Relaxed crystal structures

LiZnN (Pnma), relaxed in r2SCAN+rVV10:
{"group": "Pnma", "cell": {"a": 6.953, "b": 3.427, "c": 4.883}, "sites": [["Li", "4c", 0.391, 0.25, 0.5079], ["Zn", "4c", 0.3581, 0.25, 0.0031], ["N", "4c", 0.1257, 0.25, 0.2625]]}

LiBeN (Pnma), relaxed in r2SCAN+rVV10:
{"group": "Pnma", "cell": {"a": 6.067, "b": 3.056, "c": 4.44}, "sites": [["Li", "4c", 0.3904, 0.25, 0.5431], ["Be", "4c", 0.3701, 0.25, 0.0365], ["N", "4c", 0.1326, 0.25, 0.3046]]}

LiAlC (P63mc), relaxed in r2SCAN+rVV10:
{"group": "P6_3mc", "cell": {"a": 3.427, "c": 5.765}, "sites": [["Li", "2a", 0, 0, 0.22], ["Al", "2b", "1/3", "2/3", -0.0352], ["C", "2b", "1/3", "2/3", 0.3421]]}

LiAlC (P4/nmm), relaxed in r2SCAN+rVV10:
{"group": "P4/nmm", "origin": 2, "cell": {"a": 3.563, "c": 5.121}, "sites": [["Al", "2a", 0.75, 0.25, 0], ["Li", "2b", 0.75, 0.25, 0.5], ["C", "2c", 0.25, 0.25, 0.1997]]}
